Crystal record: Sr3BeN2O (P4/mmm)

This crystal was built from Ca3BeN2O (P4/mmm; itself a constructed crystal) by replacing Ca by Sr.

Method
Structure relaxed by r2SCAN in the program VASP. Also run on that structure: the hybrid HSE06 (Quantum ESPRESSO).

Computing times, on virtual CPUs of a shared AMD EPYC server
Method | k-points | One run
r2SCAN (VASP) | 7×7×3 | not given
rSCAN (VASP) | 7×7×3 | not given
TASK (VASP) | 7×7×3 | not given
HSE06 (Quantum ESPRESSO) | 4×4×2 | 5.1 min on 16 CPUs
DD-r2SCANH (VASP) | 4×4×2 | not given
One run is the wall time to compute the 7-atom cell from scratch, at fixed geometry with those k-points, plus any analysis of its bands, orbitals and charges, which differs between methods. One run of DD-r2SCANH (VASP) leaves out the run for its permittivity.

For the thermal conductivity, force constants were fitted to randomly displaced supercells, with k-meshes of their own, for the phonons' Boltzmann equation with three-phonon, four-phonon and isotope scattering. The crystal is perfect, ordered and at its 0 K volume, and conduction and scattering by electrons are left out. With r2SCAN or PBEsol, half of about 90 measured crystals came within a fifth and nine in ten within a factor of 2, not counting the softest and most anharmonic, for which no value is given. Heat that tunnels between modes is added, by Wigner's formula. Where no program gave Born charges under r2SCAN, PBEsol's were used, which in eleven tests changed a value by up to 4%. A random alloy can conduct several times less than an ordered one, and tens of times less if its masses differ widely. A learned potential lacks long-range dipole forces, and is typically 10 to 25% from DFT.

Structure
The crystal is tetragonal (P4/mmm). Its primitive cell in POSCAR format:
Sr3BeN2O
1.0
3.7768 0 0
0 3.7768 0
0 0 8.4672
Be N O Sr
1 2 1 3
Direct
0 0 0.5
0 0 0.3183
0 0 0.6817
0.5 0.5 0
0 0 0
0.5 0.5 0.2907
0.5 0.5 0.7093

Properties
Property | Method and value
Band gap (eV) | r2SCAN gives 1.49, HSE06 gives 1.96
Formation energy (eV/atom) | r2SCAN gives −1.584
Volume per atom (Å³) | r2SCAN gives 17.25
Mean lattice thermal conductivity at 300 K (W/(m K)) | r2SCAN gives 5.5

In r2SCAN the gap is indirect; the valence edge is mainly N p; the conduction edge is mainly Sr s and N s. The hybrid DD-r2SCANH in the program VASP disagrees on the band gap, giving 2.66 eV. LDA in the program GPAW disagrees on the band gap, giving 0.95 eV.

Stability
At 0 K, r2SCAN finds no imaginary vibration at the zone centre.